Relaxed structures: ZrSi2 on CdSe(10-10)

The contact is strained to fit the semiconductor's face, in one or more orientations, and the learned potential PET-MAD chose the terminations. DFT then relaxed each cell, with the semiconductor's middle held.

A periodic cell with two interfaces (Cd37Se44Si42Zr28), relaxed in r2SCAN:
151
Lattice="4.3461 7.0889 0 -8.6922 7.0889 0 1.4491 1.4829 39.4666" pbc="T T T"
Se 0 0.879 0.627
Cd 0 3.544 0.627
Se -4.346 7.968 0.627
Se 0 7.968 0.627
Cd -4.346 10.633 0.627
Cd 0 10.633 0.627
Se -4.346 4.424 3.137
Se 0 4.424 3.137
Cd -4.346 7.088 3.137
Cd 0 7.089 3.137
Cd 4.346 7.089 3.137
Se -4.346 11.513 3.137
Cd -2.173 3.544 4.391
Cd 2.173 3.544 4.391
Se -6.519 7.968 4.391
Se -2.173 7.968 4.391
Se 2.173 7.968 4.391
Cd -2.173 10.633 4.391
Se -2.11 11.557 6.849
Se -2.172 4.366 6.897
Se 2.037 4.432 6.891
Cd -2.088 7.014 6.895
Cd 2.296 7.142 6.936
Cd -6.676 7.159 6.889
Cd -4.372 10.601 7.589
Se -4.338 8.013 8.043
Cd 0.02 10.492 8.088
Cd -0.043 3.288 8.213
Se 0.056 7.846 8.243
Se 0.017 0.641 8.402
Cd -4.798 6.788 10.231
Se -0.699 11.364 10.494
Cd -0.442 3.901 10.805
Cd 0.602 8.371 10.85
Cd -2.982 3.767 12.203
Se 0.115 5.932 12.784
Se 3.213 7.948 12.84
Se -1.84 8.914 12.812
Se -6.749 9.944 12.761
Se -3.692 12.006 12.787
Se -4.843 6.958 12.88
Zr -1.237 11.444 13.914
Zr -0.507 3.371 13.977
Zr 2.562 5.411 13.953
Zr -2.342 6.465 13.978
Zr -7.397 7.43 13.964
Zr 0.675 8.381 13.954
Zr -4.263 9.489 13.97
Si -3.959 5.384 16.016
Si 2.24 9.452 16.04
Si -0.229 9.966 16.048
Si 0.385 1.855 16.099
Si 1.012 4.394 16.078
Si -1.476 4.891 16.078
Si 4.112 6.418 16.079
Si 1.634 6.918 16.101
Si -0.854 7.423 16.086
Si -3.335 7.935 16.094
Si -5.825 8.439 16.067
Si -2.715 10.466 16.067
Si -5.205 10.98 16.095
Si -2.092 12.981 16.073
Zr 1.939 2.87 18.247
Zr -3.03 3.88 18.225
Zr -4.89 6.913 18.235
Zr 3.186 7.935 18.248
Zr -1.789 8.945 18.241
Zr -3.643 11.983 18.248
Zr 0.084 5.908 18.251
Si -0.545 3.377 19.098
Si 2.564 5.403 19.107
Si -2.406 6.41 19.094
Si -7.372 7.425 19.101
Si 0.698 8.442 19.096
Si -4.268 9.447 19.099
Si -1.161 11.473 19.096
Si 1.008 4.386 20.598
Si -3.956 5.396 20.591
Si 4.114 6.415 20.601
Si -0.853 7.426 20.592
Si -5.82 8.434 20.595
Si 2.25 9.452 20.593
Si -2.714 10.459 20.594
Zr -5.197 10.966 21.449
Zr -2.095 12.991 21.45
Zr 0.387 1.856 21.452
Zr -1.475 4.894 21.455
Zr 1.626 6.921 21.453
Zr -3.336 7.926 21.451
Zr -0.228 9.957 21.452
Si 1.946 2.862 23.614
Si -0.544 3.379 23.641
Si 2.558 5.401 23.633
Si 0.071 5.903 23.618
Si -2.402 6.407 23.636
Si -4.889 6.919 23.608
Si 3.172 7.938 23.617
Si 0.695 8.438 23.642
Si -1.779 8.936 23.609
Si -4.259 9.448 23.628
Si 1.322 10.965 23.62
Si -1.164 11.475 23.63
Si -3.643 11.985 23.61
Si -3.029 14.51 23.629
Zr 4.095 6.424 25.731
Zr -5.814 8.419 25.741
Zr -2.678 10.458 25.732
Zr 1.018 4.385 25.752
Zr -3.972 5.401 25.767
Zr -0.868 7.419 25.752
Zr 2.248 9.466 25.759
Se -5.147 10.977 26.808
Se 0.396 1.84 26.906
Se -1.478 4.9 26.92
Se 1.611 6.925 26.935
Se -3.338 7.932 26.934
Se -2.133 13.003 26.893
Se -0.229 9.952 26.952
Cd -4.292 5.45 28.761
Cd 0.519 4.956 28.993
Cd -6.272 10.072 29.134
Cd -5.131 8.45 30.925
Se 3.596 5.756 31.125
Se -0.699 5.902 31.256
Se -0.722 12.871 31.281
Cd 3.693 8.17 31.906
Cd -0.763 8.397 31.914
Se -3.043 9.395 32.535
Se 1.501 9.488 32.548
Cd -2.994 12.082 32.536
Se 1.477 2.335 32.625
Cd 1.495 5.006 32.559
Cd -2.883 5.1 32.56
Se -2.897 5.907 35.075
Se 1.449 5.907 35.075
Cd -7.243 8.571 35.075
Cd -2.897 8.571 35.075
Cd 1.449 8.571 35.075
Se -2.897 12.996 35.075
Cd -0.724 5.027 36.33
Se -5.07 9.451 36.33
Se -0.724 9.451 36.33
Se 3.622 9.451 36.33
Cd -5.07 12.116 36.33
Cd -0.724 12.116 36.33
Se -0.724 5.907 38.839
Se 3.622 5.907 38.839
Cd -5.07 8.571 38.839
Cd -0.724 8.571 38.839
Cd 3.622 8.571 38.839
Se -0.724 12.996 38.839

A periodic cell with two interfaces (Cd38Se45Si42Zr28), relaxed in r2SCAN:
153
Lattice="4.3461 7.0889 0 -8.6922 7.0889 0 3.8243 0.2112 40.177" pbc="T T T"
Se 0 0.879 0.627
Cd 0 3.544 0.627
Se -4.346 7.968 0.627
Se 0 7.968 0.627
Cd -4.346 10.633 0.627
Cd 0 10.633 0.627
Se -4.346 4.424 3.136
Se 0 4.424 3.136
Cd -4.346 7.089 3.136
Cd 0 7.089 3.136
Cd 4.346 7.089 3.136
Se -4.346 11.513 3.136
Cd -2.173 3.544 4.391
Cd 2.173 3.544 4.391
Se -6.519 7.968 4.391
Se -2.173 7.968 4.391
Se 2.173 7.968 4.391
Cd -2.173 10.633 4.391
Se -2.142 4.399 6.906
Se 2.179 4.441 6.888
Cd -2.232 7.063 6.908
Cd 2.235 7.151 6.907
Se -2.215 11.561 6.859
Cd -6.569 7.181 6.952
Cd -4.347 10.27 7.585
Cd 0.039 3.388 8.047
Cd -0.04 10.601 8.029
Se -0.001 7.944 8.086
Se -0.019 0.77 8.337
Se -4.354 7.818 8.32
Se -0.299 11.243 10.564
Se 0.34 3.894 10.708
Cd 0.783 7.598 10.652
Cd -5.462 6.666 10.938
Cd -2.182 3.949 10.997
Cd 1.149 1.303 11.064
Cd 0.943 5.888 12.837
Se 2.763 2.937 13.606
Se -4.071 6.932 13.581
Se 3.996 7.891 13.572
Se -0.933 8.863 13.635
Se -2.786 11.967 13.602
Se -2.162 3.922 13.707
Zr 0.298 3.317 14.802
Zr 3.47 5.384 14.795
Zr -1.613 6.428 14.815
Zr -6.548 7.421 14.77
Zr 1.556 8.473 14.789
Zr -3.431 9.456 14.772
Zr -0.341 11.467 14.778
Si 1.231 1.85 16.917
Si 1.851 4.392 16.856
Si -0.621 4.89 16.897
Si -3.123 5.399 16.894
Si 4.96 6.413 16.893
Si 2.468 6.91 16.886
Si -0.005 7.412 16.861
Si -2.508 7.926 16.915
Si -4.982 8.436 16.874
Si 3.091 9.442 16.889
Si 0.608 9.951 16.915
Si -1.874 10.459 16.88
Si -4.353 10.97 16.916
Si -1.256 12.995 16.903
Zr 0.92 5.901 19.044
Zr 2.789 2.867 19.056
Zr -2.19 3.873 19.059
Zr -4.048 6.916 19.059
Zr 4.027 7.93 19.06
Zr -0.942 8.939 19.056
Zr -2.806 11.979 19.06
Si 0.3 3.374 19.882
Si 3.402 5.397 19.887
Si -1.562 6.408 19.886
Si -6.53 7.421 19.89
Si 1.537 8.43 19.89
Si -3.423 9.447 19.893
Si -0.321 11.47 19.896
Si 1.232 1.854 21.427
Si 4.337 3.878 21.429
Si -0.629 4.894 21.432
Si 2.467 6.913 21.434
Si -2.49 7.927 21.433
Si 0.605 9.946 21.44
Si -1.252 12.992 21.433
Zr 3.095 9.443 22.241
Zr 1.853 4.386 22.256
Zr -3.118 5.398 22.256
Zr 4.954 6.41 22.254
Zr -0.013 7.416 22.287
Zr -4.971 8.438 22.261
Zr -1.877 10.456 22.276
Si 2.162 0.338 24.4
Si 2.778 2.871 24.432
Si 0.297 3.367 24.393
Si -2.181 3.868 24.407
Si 3.396 5.397 24.406
Si -4.042 6.922 24.432
Si 4.026 7.93 24.416
Si 1.544 8.428 24.423
Si -3.428 9.441 24.426
Si -0.323 11.481 24.402
Si -2.805 11.983 24.438
Si 0.911 5.898 24.48
Si -1.556 6.42 24.451
Si -0.946 8.918 24.494
Zr 1.205 1.84 26.53
Zr 4.307 3.892 26.537
Zr -0.692 4.786 26.513
Zr 2.558 6.935 26.539
Zr 0.7 10.021 26.503
Zr -1.237 13.035 26.537
Zr -2.568 7.905 26.61
Se -1.822 10.526 27.583
Se -3.124 5.364 27.678
Se 4.981 6.387 27.729
Se -5.028 8.484 27.711
Se 3.109 9.416 27.748
Se 1.784 4.412 27.754
Cd 0.106 7.424 28.2
Se -1.999 7.801 29.719
Cd 1.544 2.519 29.925
Cd -2.091 10.292 30.241
Cd 6.033 7.524 31.682
Se 1.624 11.409 31.796
Se 1.617 4.572 31.974
Se -2.674 11.888 32.11
Cd -2.713 6.879 32.159
Cd 1.62 7.066 32.655
Se -4.813 8.129 33.236
Cd -0.612 3.745 33.252
Cd 3.793 3.717 33.263
Se 3.88 8.147 33.29
Se -0.63 8.177 33.311
Cd -0.417 10.89 33.303
Se -0.522 4.635 35.786
Se 3.824 4.635 35.786
Cd -4.868 7.3 35.786
Cd -0.522 7.3 35.786
Cd 3.824 7.3 35.786
Se -0.522 11.724 35.786
Cd 1.651 3.755 37.041
Se -2.695 8.18 37.041
Se 1.651 8.18 37.041
Se 5.997 8.18 37.041
Cd -2.695 10.844 37.041
Cd 1.651 10.844 37.041
Se 1.651 4.635 39.55
Se 5.997 4.635 39.55
Cd -2.695 7.3 39.55
Cd 1.651 7.3 39.55
Cd 5.997 7.3 39.55
Se 1.651 11.724 39.55
